Relaxed structures from a DFT study of one Ru atom on free-standing monolayer 1H-WS2 with one W vacancy

They can include metastable forms and reference structures, such as a clean host or a free molecule. Learned potentials proposed many of the starting structures, and made any amorphous part.

A slab (RuS54W26), relaxed in r2SCAN+rVV10:
81
Lattice="14.2655 8.2362 0 -14.2655 8.2362 0 0 0 17" pbc="T T F"
S -7.915 4.572 6.494
S -4.748 4.573 6.492
S -1.579 4.576 6.503
S 1.577 4.574 6.504
S 4.745 4.572 6.492
S 7.912 4.572 6.492
S -9.483 7.31 6.504
S -6.328 7.316 6.485
S -3.162 7.324 6.484
S -0.001 7.322 6.492
S 3.16 7.324 6.484
S 6.325 7.316 6.484
S 9.479 7.31 6.499
S -11.109 10.054 6.517
S -7.929 10.064 6.492
S -4.761 10.064 6.485
S -1.581 10.081 6.484
S 1.58 10.081 6.485
S 4.759 10.064 6.485
S 7.925 10.065 6.491
S 11.105 10.057 6.513
S -3.204 12.803 6.499
S 3.202 12.804 6.502
S 0 12.875 6.507
S -0.003 1.769 6.637
S 12.682 7.347 6.664
S -12.697 7.353 6.69
W -4.748 8.235 8.048
W -1.583 8.247 8.049
W 1.581 8.247 8.05
W 4.746 8.234 8.048
W -0.001 11.004 8.049
W -4.759 2.747 8.062
W 4.756 2.746 8.063
W -1.605 2.761 8.075
W 1.601 2.76 8.077
W -9.484 5.482 8.072
W -6.33 5.49 8.055
W -3.17 5.502 8.056
W -0.001 5.499 8.066
W 3.168 5.501 8.056
W 6.328 5.489 8.054
W 9.482 5.482 8.068
W -11.027 8.238 8.09
W -7.898 8.233 8.059
W 7.896 8.233 8.056
W 11.025 8.239 8.082
W -6.345 10.978 8.054
W -3.179 10.969 8.053
W 3.177 10.968 8.055
W 6.343 10.978 8.054
W -1.645 13.728 8.051
W 1.645 13.726 8.057
S -3.187 1.838 9.637
S 3.185 1.84 9.641
S -7.903 4.564 9.626
S -4.752 4.582 9.62
S -1.596 4.603 9.632
S 1.593 4.604 9.632
S 4.75 4.582 9.62
S 7.903 4.566 9.624
S -9.442 7.31 9.646
S -6.318 7.318 9.62
S -3.164 7.333 9.616
S -0.001 7.337 9.618
S 3.162 7.332 9.616
S 6.317 7.317 9.619
S 9.443 7.311 9.641
S -7.917 10.066 9.621
S -4.76 10.058 9.616
S -1.579 10.076 9.612
S 1.577 10.075 9.614
S 4.759 10.057 9.617
S 7.916 10.065 9.62
S -3.205 12.78 9.626
S -0.003 12.849 9.602
S 3.204 12.777 9.631
S -0.001 1.96 9.74
S -12.464 7.225 9.791
S 12.468 7.229 9.777
Ru 0 16.417 10.516

A slab (RuS54W26), relaxed in r2SCAN+rVV10:
81
Lattice="14.2655 8.2362 0 -14.2655 8.2362 0 0 0 17" pbc="T T F"
S -3.118 1.799 6.508
S 3.154 1.825 6.515
S -7.925 4.575 6.492
S -4.746 4.564 6.486
S -1.577 4.608 6.502
S 1.589 4.606 6.502
S 4.752 4.575 6.493
S -9.513 7.314 6.503
S -6.342 7.311 6.485
S -3.17 7.327 6.486
S 0.002 7.333 6.494
S 3.171 7.335 6.485
S 6.335 7.317 6.486
S 9.485 7.297 6.502
S -7.933 10.061 6.493
S -4.767 10.058 6.486
S -1.587 10.069 6.493
S 1.585 10.075 6.493
S 4.762 10.072 6.485
S 7.939 10.063 6.486
S -6.35 12.803 6.494
S -3.196 12.792 6.503
S -0.005 12.827 6.516
S 3.174 12.816 6.503
S -12.729 7.349 6.634
S 0.019 1.809 6.676
S -1.558 15.551 6.678
W -4.761 8.23 8.05
W 4.756 8.243 8.05
W -4.737 2.734 8.051
W 4.756 2.746 8.063
W -1.556 2.797 8.055
W 1.619 2.803 8.086
W -9.503 5.486 8.066
W -6.333 5.483 8.05
W -3.179 5.504 8.055
W 0.005 5.519 8.071
W 3.181 5.516 8.059
W 6.334 5.489 8.055
W -11.073 8.242 8.075
W -7.917 8.229 8.057
W -1.587 8.242 8.055
W 1.589 8.247 8.055
W 7.908 8.236 8.055
W 11.064 8.184 8.056
W -6.348 10.972 8.055
W -3.187 10.959 8.059
W -0.001 10.979 8.064
W 3.179 10.976 8.057
W 6.35 10.978 8.05
W -4.778 13.707 8.071
W -1.619 13.667 8.086
W 1.59 13.703 8.075
S -3.14 1.812 9.603
S 3.184 1.838 9.639
S -7.912 4.567 9.619
S -4.752 4.565 9.614
S -1.598 4.623 9.629
S 1.609 4.638 9.644
S 4.758 4.583 9.622
S -9.482 7.314 9.632
S -6.334 7.309 9.617
S -3.176 7.329 9.618
S 0.001 7.346 9.626
S 3.177 7.342 9.621
S 6.329 7.321 9.618
S 9.462 7.308 9.63
S -4.771 10.049 9.621
S -7.923 10.059 9.621
S -1.591 10.059 9.622
S 1.591 10.067 9.621
S 4.768 10.066 9.617
S 7.935 10.068 9.614
S -6.362 12.797 9.626
S -3.214 12.759 9.644
S 0 12.795 9.639
S 3.19 12.789 9.632
S -12.568 7.256 9.737
S 0.024 2.062 9.785
S -1.776 15.419 9.787
Ru -0.047 0.026 10.515

A slab (RuS54W26), relaxed in r2SCAN+rVV10:
81
Lattice="14.2655 8.2362 0 -14.2655 8.2362 0 0 0 17" pbc="T T F"
S -3.187 1.841 6.934
S 3.152 1.819 6.945
S -0.019 1.855 6.95
S -4.763 4.58 6.937
S -1.593 4.596 6.929
S 1.577 4.585 6.936
S 4.749 4.569 6.938
S 7.922 4.574 6.94
S -9.506 7.31 6.936
S -6.344 7.323 6.938
S -3.179 7.327 6.936
S -0.005 7.327 6.938
S 3.169 7.317 6.938
S 6.341 7.315 6.937
S 9.514 7.316 6.926
S -7.934 10.065 6.938
S -4.761 10.07 6.937
S -1.594 10.064 6.938
S 1.585 10.058 6.937
S 4.755 10.057 6.936
S 7.918 10.06 6.937
S -3.174 12.817 6.927
S 0.001 12.793 6.935
S 3.184 12.796 6.93
S 6.342 12.806 6.938
S 1.597 15.529 6.95
S 12.757 7.365 7.008
Ru 0.123 0.071 8.501
W 4.743 2.739 8.502
W -1.63 2.784 8.5
W 1.566 2.765 8.501
W -6.344 5.492 8.501
W -3.176 5.499 8.501
W -0.007 5.499 8.501
W 3.166 5.489 8.501
W 6.335 5.486 8.501
W 9.513 5.493 8.5
W -11.088 8.21 8.502
W -7.929 8.234 8.502
W -4.761 8.24 8.501
W -1.593 8.237 8.501
W 1.584 8.233 8.501
W 4.756 8.229 8.501
W 7.929 8.227 8.5
W 11.062 8.257 8.5
W -6.347 10.98 8.501
W -3.177 10.989 8.5
W -0.003 10.971 8.501
W 3.174 10.973 8.501
W 6.337 10.974 8.5
W 9.499 10.985 8.5
W -1.585 13.688 8.5
W 1.596 13.67 8.501
W 4.759 13.717 8.501
S 12.757 7.365 9.991
S -3.187 1.84 10.065
S 3.152 1.82 10.058
S -0.02 1.855 10.052
S -4.762 4.58 10.064
S -1.593 4.596 10.072
S 1.577 4.585 10.067
S 4.749 4.57 10.064
S 7.923 4.575 10.061
S -9.506 7.31 10.067
S -6.344 7.322 10.065
S -3.178 7.326 10.065
S -0.005 7.327 10.064
S 3.169 7.318 10.065
S 6.341 7.315 10.064
S 9.514 7.316 10.073
S -7.934 10.065 10.064
S -4.76 10.071 10.064
S -1.595 10.064 10.064
S 1.585 10.059 10.065
S 4.755 10.057 10.065
S 7.918 10.06 10.063
S -3.174 12.818 10.074
S 0 12.793 10.066
S 3.183 12.796 10.073
S 6.342 12.805 10.064
S 1.597 15.529 10.053
